Relaxed surfaces of LaAu2Al2 (P4/nmm)

Miller indices refer to the conventional cell with roughly a = 4.5 Å, c = 10.5 Å. A slab's termination, or an adsorbate's site, needn't be the most stable one. Unless it was free, the lattice is the bulk crystal's, which may come from another functional.

A (112) slab with Au12La3 beyond the crystal's formula (Al26Au38La16), relaxed in r2SCAN:
80
Lattice="12.2251 0 0 0 12.6036 0 0 0 25.0513" pbc="T T F"
Al 10.875 0.018 7.88
Au 2.917 4.018 8.094
Au 11.274 6.305 8.053
Au 2.888 8.582 8.064
Au 4.523 6.306 8.268
Au 9.21 10.792 8.302
Au 4.938 12.601 8.283
Au 9.217 1.822 8.382
Au 8.953 4.764 8.446
Au 8.928 7.838 8.392
La 12.115 9.348 8.502
La 5.999 9.466 8.55
Al 2.861 1.512 8.595
La 6.006 3.133 8.57
La 12.144 3.273 8.611
Al 2.854 11.09 8.572
Al 7.408 12.6 8.852
Al 6.933 6.296 9.033
Au 0.848 12.602 9.046
Au 1.595 6.303 9.243
Al 9.208 9.412 10.423
Al 9.275 3.205 10.502
Au 3.198 9.506 10.744
Au 3.184 3.091 10.78
Au 7.393 1.526 11.029
La 10.363 6.303 11.04
Au 7.371 11.105 11.048
Au 7.313 4.778 11.147
Au 7.309 7.804 11.136
La 10.366 0.003 11.154
Al 1.184 1.481 11.191
Al 1.185 11.074 11.15
La 4.327 6.3 11.291
Al 1.279 7.852 11.314
La 4.39 12.594 11.286
Al 1.279 4.808 11.357
Au 11.449 9.393 11.628
Au 11.495 3.205 11.783
Al 5.458 9.456 11.836
Al 5.471 3.128 11.89
Al 7.609 0.023 13.162
Al 7.622 6.298 13.216
Au 1.585 12.549 13.269
Au 1.632 6.362 13.423
Al 11.802 7.903 13.737
Al 11.801 10.947 13.694
La 8.69 3.16 13.765
La 8.754 9.454 13.76
Al 11.897 1.67 13.86
La 2.714 3.148 13.897
Al 11.896 4.68 13.901
Au 5.772 7.951 13.915
Au 5.767 10.977 13.904
Au 5.687 1.625 14.023
Au 5.709 4.649 14.003
La 2.718 9.451 14.011
Au 9.897 0.06 14.272
Au 9.883 6.249 14.308
Al 3.806 12.549 14.549
Al 3.873 6.343 14.628
Au 11.486 9.452 15.809
Au 0.007 3.153 16.005
Al 6.147 9.459 16.018
Al 5.673 3.154 16.199
La 0.936 12.482 16.441
La 7.074 0.018 16.481
Al 10.219 1.639 16.457
Al 10.227 4.664 16.48
La 7.082 6.289 16.501
La 0.965 6.406 16.55
Au 4.128 10.991 16.605
Au 3.864 1.329 16.669
Au 3.871 4.962 16.749
Au 4.153 7.916 16.659
Au 8.143 3.154 16.768
Au 8.557 9.448 16.783
Au 10.193 7.172 16.988
Au 1.807 9.449 16.998
Au 10.163 11.737 16.957
Al 2.206 3.132 17.172

A (112) slab with Au2 beyond the crystal's formula (Al16Au18La8), relaxed in r2SCAN:
42
Lattice="6.3018 0 0 0 12.2251 0 0 0 27.8328" pbc="T T F"
Au 0 0.983 8.187
Al 3.151 9.261 9.3
Au 3.151 3.284 9.602
Au 1.455 7.515 9.829
Au 4.847 7.515 9.829
La 0 4.393 9.935
La 0 10.468 9.871
Al 1.67 1.24 10.001
Al 4.632 1.24 10.001
Al 3.151 5.658 10.359
Au 3.151 11.434 10.49
Al 0 7.701 11.934
Au 0 1.611 11.951
Au 1.614 5.773 12.497
Au 4.688 5.773 12.497
Al 1.603 11.857 12.545
Al 4.699 11.857 12.545
La 3.151 2.789 12.638
La 3.151 8.786 12.645
Al 0 3.818 13.244
Au 0 9.902 13.197
Al 3.151 6.014 14.588
Au 3.151 12.156 14.635
La 0 1.046 15.188
La 0 7.043 15.194
Au 1.537 4.059 15.336
Au 4.765 4.059 15.336
Al 1.548 10.2 15.288
Al 4.754 10.2 15.288
Al 3.151 2.131 15.899
Au 3.151 8.222 15.882
Au 0 10.623 17.343
Al 0 4.175 17.474
Al 1.481 8.593 17.832
Al 4.821 8.593 17.832
La 3.151 5.439 17.898
Au 1.696 2.318 18.004
Au 4.605 2.318 18.004
La 3.151 11.589 17.962
Au 0 6.548 18.23
Al 0 0.571 18.533
Au 3.151 8.85 19.646

A (112) slab with Au2 beyond the crystal's formula (Al32Au34La16), relaxed in r2SCAN:
82
Lattice="12.2251 0 0 0 12.6036 0 0 0 27.8328" pbc="T T F"
Au 1.065 12.597 8.221
Al 9.315 3.145 9.277
Al 9.31 9.463 9.321
Au 3.232 3.276 9.588
Au 3.233 9.332 9.598
Au 7.538 1.477 9.839
Au 7.526 11.127 9.84
La 4.347 -0.001 9.922
La 10.511 0.002 9.872
Au 7.527 4.803 9.858
La 4.465 6.305 9.946
La 10.424 6.3 9.918
Au 7.518 7.808 9.868
Al 1.267 1.72 9.989
Al 1.243 4.88 9.954
Al 1.235 7.736 9.956
Al 1.257 10.873 9.99
Al 5.611 3.118 10.331
Au 11.504 3.237 10.449
Al 5.612 9.49 10.359
Au 11.498 9.365 10.47
Al 7.693 6.303 11.941
Au 1.609 12.592 11.926
Al 7.732 12.599 11.918
Au 1.653 6.313 12.092
Au 5.76 1.581 12.461
Al 11.881 1.632 12.498
Au 5.778 4.656 12.47
Au 5.797 7.953 12.497
Au 5.776 11.015 12.5
Al 11.873 10.961 12.514
La 8.806 3.149 12.586
La 2.777 3.157 12.623
Al 11.868 4.725 12.553
Al 11.863 7.889 12.572
La 2.783 9.447 12.636
La 8.808 9.454 12.666
Au 9.888 6.307 13.222
Al 3.803 12.593 13.238
Au 9.938 12.598 13.181
Al 3.885 6.318 13.278
Al 5.948 3.135 14.555
Au 12.169 3.146 14.61
Al 6.029 9.463 14.595
Au 12.12 9.458 14.652
La 7.049 0.006 15.196
La 1.026 6.304 15.247
La 7.055 6.296 15.21
La 1.025 12.602 15.167
Au 4.035 1.5 15.336
Al 10.195 1.564 15.261
Al 10.19 4.727 15.28
Al 10.177 7.821 15.335
Au 4.056 11.041 15.333
Al 10.184 11.096 15.319
Au 4.054 4.797 15.362
Au 4.072 7.871 15.372
Au 8.179 3.139 15.74
Al 2.14 3.149 15.892
Al 2.101 9.457 15.915
Au 8.224 9.465 15.907
Au 10.56 0.087 17.363
Au 10.553 6.216 17.383
Al 4.221 6.334 17.502
Al 4.22 12.566 17.473
Al 8.566 7.733 17.843
Al 8.575 11.183 17.843
Al 8.598 1.717 17.877
La 5.367 3.148 17.887
La 11.634 3.152 17.915
Al 8.589 4.573 17.879
La 5.485 9.453 17.91
Au 2.314 1.645 17.965
Au 2.306 4.65 17.975
Au 2.294 7.976 17.994
La 11.546 9.45 17.961
Au 2.307 10.93 17.993
Au 6.599 0.121 18.234
Au 6.601 6.177 18.245
Al 0.522 12.593 18.512
Al 0.517 6.308 18.555
Au 8.767 9.459 19.612

A (112) slab with Au4La beyond the crystal's formula (Al14Au18La8), relaxed in r2SCAN:
40
Lattice="6.3018 0 0 0 12.2251 0 0 0 25.0513" pbc="T T F"
Al 6.266 11.027 7.874
Au 2.008 2.883 8.243
Au 6.213 4.778 8.19
Au 4.714 9.143 8.473
Au 1.599 9.184 8.452
Al 4.588 2.855 8.563
La 3.171 6.05 8.559
La 3.098 12.084 8.552
Al 0.03 7.172 8.969
Au 6.281 0.992 9.063
Al 3.156 9.293 10.503
Au 3.164 3.205 10.769
Au 1.538 7.364 11.107
Au 4.788 7.374 11.082
Al 1.515 1.21 11.202
Al 4.787 1.219 11.18
La 0.032 4.356 11.216
La 0.015 10.386 11.183
Au 3.178 11.491 11.781
Al 3.166 5.48 11.865
Al 6.286 7.601 13.186
Au 6.275 1.59 13.27
La 3.119 8.725 13.835
Al 1.636 11.871 13.849
La 3.136 2.695 13.869
Au 1.612 5.716 13.944
Al 4.666 11.861 13.871
Au 4.665 5.706 13.969
Au 6.289 9.875 14.282
Al 6.297 3.788 14.548
Au 3.171 12.089 15.989
Al 3.121 5.909 16.082
La 0.053 0.997 16.5
La 6.282 7.031 16.492
Al 4.865 10.226 16.488
Au 1.551 3.897 16.599
Au 4.739 3.938 16.578
Au 1.143 10.198 16.808
Au 3.24 8.303 16.861
Al 3.187 2.054 17.178

A (112) slab with Au8La2 beyond the crystal's formula (Al12Au20La8), relaxed in r2SCAN:
40
Lattice="6.3018 0 0 0 12.2251 0 0 0 25.0513" pbc="T T F"
Au 6.263 11.153 7.958
Au 6.183 4.852 8.131
Au 1.998 3.013 8.192
Au 1.697 9.031 8.395
Au 4.611 8.99 8.403
Al 4.521 2.972 8.507
La 3.145 6.06 8.521
La 3.065 12.172 8.572
Al 0.019 7.169 9.064
Au 6.277 1.309 9.267
Al 3.155 9.19 10.498
Au 3.172 3.155 10.778
La 0.015 10.363 10.971
La 0.034 4.298 11.158
Au 1.541 7.307 11.183
Au 4.775 7.318 11.173
Al 1.553 1.229 11.342
Al 4.748 1.227 11.325
Au 3.18 11.426 11.666
Al 3.161 5.401 11.83
Al 6.291 7.68 13.221
Au 6.273 1.655 13.385
Al 1.598 11.851 13.71
Al 4.705 11.854 13.727
Au 1.61 5.774 13.868
Au 4.678 5.763 13.879
La 3.117 8.783 13.893
La 3.136 2.718 14.08
Au 6.281 9.926 14.273
Al 6.297 3.89 14.554
Au 3.176 11.772 15.785
Al 3.132 5.912 15.987
La 0.086 0.909 16.48
La 0.005 7.021 16.531
Al 4.931 10.109 16.544
Au 4.842 4.091 16.648
Au 1.454 4.05 16.656
Au 3.269 8.228 16.92
Au 1.153 10.068 16.859
Au 3.189 1.928 17.094

A (112) slab with Au2La beyond the crystal's formula (Al30Au32La16), relaxed in r2SCAN:
78
Lattice="6.3018 0 0 0 24.4503 0 0 0 25.0513" pbc="T T F"
Al 0 23.229 7.939
Au 0 4.772 8.183
Au 0 16.891 8.242
Al 1.72 2.896 8.537
Al 4.582 2.896 8.537
Au 1.46 9.231 8.524
Au 4.842 9.231 8.524
Al 1.741 15.034 8.55
Al 4.56 15.034 8.55
Au 1.566 21.346 8.524
Au 4.736 21.346 8.524
La 3.151 6.07 8.573
La 3.151 12.031 8.586
La 3.151 18.262 8.552
La 3.151 24.281 8.554
Au 0 1.011 9.016
Al 0 7.117 9.049
Al 0 19.31 8.984
Au 0 13.22 9.182
Al 3.151 9.267 10.437
Al 3.151 21.549 10.522
Au 3.151 3.219 10.676
Au 3.151 15.449 10.709
Al 1.518 1.263 11.139
Al 4.784 1.263 11.139
Au 1.564 7.312 11.146
Au 4.738 7.312 11.146
La 0 10.424 11.073
Au 1.554 19.591 11.11
Au 4.748 19.591 11.11
La 0 4.356 11.207
Al 1.599 13.456 11.217
Al 4.703 13.456 11.217
La 0 22.659 11.215
La 0 16.588 11.257
Au 3.151 11.444 11.811
Au 3.151 23.765 11.803
Al 3.151 5.401 11.894
Al 3.151 17.664 11.858
Au 0 1.541 13.248
Al 0 7.642 13.193
Au 0 13.862 13.241
Al 0 19.905 13.158
La 3.151 2.646 13.836
La 3.151 8.718 13.794
Al 1.552 11.85 13.834
Al 4.75 11.85 13.834
La 3.151 20.95 13.844
Au 1.597 5.714 13.941
Au 4.705 5.714 13.941
Au 1.587 17.994 13.906
Au 4.715 17.994 13.906
Al 1.633 24.043 13.912
Al 4.669 24.043 13.912
La 3.151 14.882 13.978
Au 0 9.857 14.342
Au 0 22.087 14.376
Al 0 3.757 14.529
Al 0 16.039 14.614
Au 3.151 12.086 15.869
Al 3.151 18.189 16.002
Au 3.151 24.294 16.035
Al 3.151 5.996 16.067
La 0 1.025 16.497
Au 1.585 3.96 16.528
Au 4.716 3.96 16.528
La 0 7.044 16.499
Al 1.41 10.272 16.502
Al 4.892 10.272 16.502
La 0 13.275 16.465
Au 1.691 16.075 16.528
Au 4.611 16.075 16.528
La 0 19.236 16.478
Al 1.431 22.41 16.515
Al 4.871 22.41 16.515
Au 3.151 8.415 16.81
Au 3.151 20.534 16.869
Al 3.151 2.076 17.112

A (112) slab with Au2La beyond the crystal's formula (Al30Au32La16), relaxed in r2SCAN:
78
Lattice="12.2251 0 0 0 12.6036 0 0 0 25.0513" pbc="T T F"
Al 11.076 6.298 7.905
Au 4.687 6.3 8.2
Au 4.751 12.596 8.228
Au 9.182 1.474 8.516
Al 2.876 1.711 8.542
La 6.08 3.134 8.547
Au 9.16 4.751 8.483
Au 9.179 7.849 8.495
Al 2.861 8.073 8.548
Al 2.877 10.882 8.537
Au 9.2 11.143 8.532
La 12.033 3.051 8.568
Al 2.865 4.521 8.553
La 6.071 9.457 8.576
La 12.044 9.551 8.566
Al 7.103 6.29 8.913
Au 1.045 6.288 9.036
Al 7.102 0 9.102
Au 1.038 -0.001 9.182
Al 9.262 3.135 10.456
Al 9.313 9.47 10.478
Au 3.206 3.126 10.714
Au 3.246 9.467 10.71
Au 7.376 7.839 11.023
Au 7.343 4.78 11.073
Al 1.258 7.846 11.144
La 10.429 12.596 11.073
Al 1.235 1.571 11.231
Au 7.311 1.565 11.182
Al 1.243 4.753 11.168
La 4.344 6.303 11.211
La 10.422 6.31 11.175
Al 1.249 11.026 11.22
Au 7.336 11.008 11.18
La 4.369 12.584 11.256
Au 11.464 3.159 11.781
Au 11.506 9.437 11.807
Al 5.414 3.181 11.856
Al 5.451 9.395 11.915
Al 7.63 6.359 13.136
Au 1.575 6.317 13.244
Al 7.667 12.574 13.196
Au 1.617 12.596 13.27
Al 11.846 1.579 13.82
La 8.711 3.17 13.795
Al 11.831 4.729 13.831
La 8.737 9.451 13.84
Au 5.77 1.586 13.87
Au 5.745 4.746 13.871
Al 11.823 7.909 13.907
La 2.658 9.444 13.876
Al 11.837 11.002 13.883
La 2.652 3.158 13.978
Au 5.704 7.915 14.029
Au 5.738 10.974 13.978
Au 9.874 0.025 14.337
Au 9.835 6.288 14.341
Al 3.819 0.016 14.595
Al 3.768 6.284 14.573
Al 5.978 3.151 15.949
Au 12.043 3.152 15.869
Au 12.036 9.466 16.016
Al 5.978 9.464 16.138
La 7.001 0.016 16.504
La 1.047 0.1 16.483
Al 10.205 1.44 16.509
Au 3.899 1.677 16.535
Au 3.88 4.612 16.519
Al 10.204 4.873 16.514
La 1.036 6.204 16.485
La 7.009 6.297 16.476
Al 10.22 7.681 16.503
Al 10.216 11.234 16.498
Au 3.901 7.905 16.556
Au 3.921 11.004 16.568
Au 8.33 3.158 16.824
Au 8.394 9.454 16.851
Al 2.004 9.457 17.146

A (112) slab with Au2La beyond the crystal's formula (Al14Au16La8), relaxed in r2SCAN:
38
Lattice="6.3018 0 0 0 12.2251 0 0 0 25.0474" pbc="T T F"
Au 0 4.716 8.215
Al 1.738 2.847 8.523
Al 4.564 2.847 8.523
Au 1.456 9.203 8.514
Au 4.846 9.203 8.514
La 3.151 6.032 8.587
La 3.151 12.053 8.595
Al 0 7.082 9.077
Au 0 1.019 9.177
Al 3.151 9.254 10.424
Au 3.151 3.193 10.691
La 0 10.426 11.052
Al 1.587 1.226 11.227
Al 4.715 1.226 11.227
La 0 4.339 11.244
Au 1.586 7.299 11.158
Au 4.716 7.299 11.158
Au 3.151 11.439 11.79
Al 3.151 5.367 11.892
Al 0 7.713 13.156
Au 0 1.641 13.258
La 3.151 8.742 13.804
Al 1.564 11.855 13.82
Al 4.738 11.855 13.82
Au 1.565 5.782 13.889
Au 4.737 5.782 13.889
La 3.151 2.655 13.995
Au 0 9.888 14.357
Al 0 3.827 14.624
Au 3.151 12.061 15.87
Al 3.151 5.998 15.971
La 0 1.027 16.452
Au 1.695 3.878 16.534
Au 4.607 3.878 16.534
La 0 7.049 16.46
Al 1.413 10.234 16.524
Al 4.889 10.234 16.524
Au 3.151 8.365 16.832

A (112) slab with Au2La2 beyond the crystal's formula (Al32Au34La18), relaxed in r2SCAN:
84
Lattice="6.3018 0 0 0 24.4503 0 0 0 29.143" pbc="T T F"
La 0 1.883 8.244
Au 3.151 2.389 8.736
Al 0 23.309 9.646
Al 0 10.985 9.99
Au 0 4.759 10.105
Au 0 16.944 10.208
La 3.151 18.293 10.547
Au 1.506 21.416 10.478
Au 4.795 21.416 10.478
La 3.151 24.29 10.485
La 3.151 6.02 10.626
Au 1.575 9.114 10.585
Au 4.726 9.114 10.585
La 3.151 12.037 10.597
Al 1.73 15.088 10.585
Al 4.572 15.088 10.585
Al 1.635 2.922 10.743
Al 4.667 2.922 10.743
Al 0 19.338 10.967
Al 0 7.088 11.066
Au 0 13.22 11.062
Au 0 0.934 11.214
Al 3.151 21.532 12.445
Al 3.151 9.327 12.589
Au 3.151 3.256 12.743
Au 3.151 15.466 12.726
Au 1.547 19.589 13.073
Au 4.755 19.589 13.073
Au 1.555 7.379 13.177
Au 4.747 7.379 13.177
Al 1.519 13.491 13.175
Al 4.783 13.491 13.175
La 0 16.606 13.239
La 0 22.652 13.166
Al 1.55 1.264 13.279
Al 4.751 1.264 13.279
La 0 10.418 13.276
La 0 4.391 13.408
Au 3.151 23.709 13.772
Au 3.151 11.548 13.856
Al 3.151 17.691 13.895
Al 3.151 5.451 13.984
Al 0 7.615 15.248
Al 0 19.855 15.159
Au 0 13.758 15.287
Au 0 1.597 15.371
La 3.151 20.915 15.735
La 3.151 8.699 15.904
La 3.151 14.888 15.867
Al 1.601 24.042 15.864
Al 4.701 24.042 15.864
La 3.151 2.654 15.977
Al 1.632 11.814 15.968
Al 4.67 11.814 15.968
Au 1.596 17.927 15.966
Au 4.706 17.927 15.966
Au 1.604 5.717 16.07
Au 4.698 5.717 16.07
Au 0 9.84 16.417
Au 0 22.05 16.4
Al 0 15.978 16.554
Al 0 3.774 16.698
Au 3.151 24.372 17.929
Au 3.151 12.086 18.081
Al 3.151 18.218 18.077
Al 3.151 5.967 18.176
Al 1.516 22.384 18.4
Al 4.786 22.384 18.4
La 0 13.269 18.545
La 0 19.286 18.517
La 0 7.013 18.596
Al 1.421 10.218 18.558
Al 4.88 10.218 18.558
Au 1.575 16.192 18.558
Au 4.726 16.192 18.558
La 0 1.016 18.658
Au 1.644 3.89 18.665
Au 4.657 3.89 18.665
Au 3.151 8.362 18.935
Au 3.151 20.547 19.038
Al 3.151 14.321 19.153
Al 3.151 1.996 19.497
Au 0 22.917 20.407
La 3.151 23.423 20.899
